Relaxed structures: Pnma Co2Si(001) on P63/mmc Ru(0001)

3 cells of Co2Si(001) on 8 of Ru(0001), with [100] along [1-100]; the film is strained by −1.7% and −2.6% in the plane and +1.8% along its normal. The learned potential PET-MAD placed the film on the substrate, for up to three pairs of terminations. DFT then relaxed up to 6 Å on each side of the interface, with the rest of the substrate held and the rest of the film rigid, and the same atoms of each slab alone.

The interface (48 Co, 48 Ru and 24 Si atoms), relaxed in r2SCAN+rVV10:
120
Lattice="0 4.6751 0 -10.7966 0 0 0 0 38.4" pbc="T T F"
Ru -8.097 1.557 6.546
Ru -5.398 1.557 6.546
Ru -2.698 1.557 6.546
Ru 0.001 1.557 6.546
Ru -9.446 3.895 6.546
Ru -6.747 3.895 6.546
Ru -4.048 3.895 6.546
Ru -1.349 3.895 6.546
Ru -9.447 0.779 8.598
Ru -6.748 0.779 8.598
Ru -4.049 0.779 8.598
Ru -1.349 0.779 8.598
Ru -8.097 3.117 8.598
Ru -5.398 3.117 8.598
Ru -2.699 3.117 8.598
Ru 0 3.117 8.598
Ru -8.098 1.557 10.75
Ru -5.399 1.557 10.75
Ru -2.7 1.557 10.75
Ru -0.001 1.557 10.75
Ru -9.448 3.895 10.75
Ru -6.749 3.895 10.75
Ru -4.049 3.895 10.75
Ru -1.35 3.895 10.75
Ru -9.441 0.785 12.893
Ru -6.741 0.792 12.887
Ru -4.042 0.8 12.895
Ru -1.341 0.797 12.896
Ru -10.789 3.14 12.894
Ru -8.091 3.136 12.895
Ru -5.392 3.133 12.882
Ru -2.689 3.127 12.881
Ru -2.695 1.55 15.019
Ru -10.794 1.566 15.016
Ru -8.078 1.584 15.014
Ru -5.377 1.551 15.006
Ru -9.425 3.873 15.01
Ru -6.748 3.893 14.99
Ru -4.031 3.937 14.996
Ru -1.334 3.919 15.002
Ru -9.417 0.809 17.028
Ru -5.377 3.167 17.004
Ru -2.683 3.176 17.015
Ru -6.757 0.776 17.052
Ru -1.306 0.794 17.146
Ru -10.772 3.123 17.097
Ru -4.06 0.816 17.306
Ru -8.033 3.061 17.366
Co -5.979 1.981 19.013
Co -2.457 1.956 19.044
Co -9.683 1.976 19.071
Si -9.67 4.223 19.13
Si -5.981 4.251 19.126
Si -2.445 4.258 19.161
Co -7.82 0.722 19.889
Co -4.223 0.748 20.024
Co -0.659 0.747 19.994
Co -7.831 3.074 20.273
Co -0.648 3.101 20.346
Co -4.226 3.103 20.379
Si -9.626 2.026 21.299
Si -6.038 2.016 21.266
Si -2.43 2.026 21.296
Co -9.616 4.417 21.467
Co -6.046 4.409 21.479
Co -2.434 4.419 21.518
Co -7.827 1.315 22.395
Co -4.239 1.324 22.425
Co -0.627 1.317 22.419
Si -7.832 3.75 22.685
Si -4.24 3.757 22.699
Si -0.621 3.752 22.687
Co -9.623 2.664 23.531
Co -6.039 2.663 23.526
Co -2.428 2.666 23.535
Co -9.627 0.319 23.933
Co -6.03 0.318 23.935
Co -2.43 0.32 23.942
Si -7.829 1.433 24.741
Si -4.23 1.433 24.741
Si -0.631 1.433 24.741
Co -7.829 3.675 25.051
Co -4.23 3.675 25.051
Co -0.631 3.675 25.051
Co -9.628 2.057 25.958
Co -6.029 2.057 25.958
Co -2.43 2.057 25.958
Si -9.628 4.298 26.268
Si -6.029 4.298 26.268
Si -2.43 4.298 26.268
Co -7.829 0.723 27.05
Co -4.23 0.723 27.05
Co -0.631 0.723 27.05
Co -7.829 3.058 27.461
Co -4.23 3.058 27.461
Co -0.631 3.058 27.461
Si -9.628 1.981 28.285
Si -6.029 1.981 28.285
Si -2.43 1.981 28.285
Co -9.63 4.407 28.59
Co -6.031 4.407 28.59
Co -2.432 4.407 28.59
Co -7.83 1.334 29.444
Co -4.231 1.334 29.444
Co -0.632 1.334 29.444
Si -7.83 3.721 29.724
Si -4.231 3.721 29.724
Si -0.632 3.721 29.724
Co -9.631 2.64 30.64
Co -6.032 2.64 30.64
Co -2.433 2.64 30.64
Co -9.63 0.325 30.979
Co -6.031 0.325 30.979
Co -2.433 0.325 30.979
Si -7.832 1.529 31.784
Si -4.233 1.529 31.784
Si -0.634 1.529 31.784
Co -7.829 3.809 31.943
Co -4.231 3.809 31.943
Co -0.632 3.809 31.943

The strained slab of Pnma Co2Si(001) alone (48 Co and 24 Si atoms), relaxed in r2SCAN+rVV10:
72
Lattice="0 4.6751 0 -10.7966 0 0 0 0 25.92" pbc="T T F"
Co -9.588 2.016 6.464
Co -5.99 2.016 6.464
Co -2.391 2.016 6.464
Si -9.588 4.302 6.626
Si -5.99 4.302 6.626
Si -2.391 4.302 6.626
Co -7.789 0.787 7.467
Co -4.19 0.787 7.467
Co -0.591 0.787 7.467
Co -7.789 3.16 7.755
Co -4.19 3.16 7.755
Co -0.591 3.16 7.755
Si -9.588 2.048 8.688
Si -5.989 2.047 8.688
Si -2.391 2.047 8.688
Co -9.588 4.441 8.983
Co -5.989 4.441 8.983
Co -2.391 4.441 8.983
Co -7.789 1.359 9.868
Co -4.19 1.359 9.868
Co -0.591 1.359 9.868
Si -7.789 3.784 10.148
Si -4.19 3.784 10.148
Si -0.591 3.784 10.148
Co -9.588 2.694 10.982
Co -5.989 2.694 10.982
Co -2.39 2.694 10.982
Co -9.588 0.352 11.398
Co -5.989 0.352 11.398
Co -2.39 0.352 11.398
Si -7.789 1.473 12.197
Si -4.19 1.473 12.197
Si -0.591 1.473 12.197
Co -7.789 3.714 12.507
Co -4.19 3.714 12.507
Co -0.591 3.714 12.507
Co -9.588 2.096 13.414
Co -5.989 2.096 13.414
Co -2.39 2.096 13.414
Si -9.588 4.337 13.723
Si -5.989 4.337 13.723
Si -2.39 4.337 13.723
Co -7.789 0.762 14.506
Co -4.19 0.762 14.506
Co -0.591 0.762 14.506
Co -7.789 3.098 14.917
Co -4.19 3.098 14.917
Co -0.591 3.098 14.917
Si -9.588 2.021 15.741
Si -5.989 2.021 15.741
Si -2.391 2.021 15.741
Co -9.59 4.447 16.046
Co -5.991 4.447 16.046
Co -2.392 4.447 16.046
Co -7.79 1.373 16.899
Co -4.191 1.373 16.899
Co -0.592 1.373 16.899
Si -7.79 3.76 17.18
Si -4.191 3.76 17.18
Si -0.592 3.76 17.18
Co -9.591 2.68 18.095
Co -5.992 2.68 18.095
Co -2.393 2.68 18.095
Co -9.59 0.365 18.434
Co -5.991 0.365 18.434
Co -2.393 0.365 18.434
Si -7.792 1.568 19.24
Si -4.193 1.568 19.24
Si -0.594 1.568 19.24
Co -7.79 3.849 19.399
Co -4.191 3.849 19.399
Co -0.592 3.849 19.399
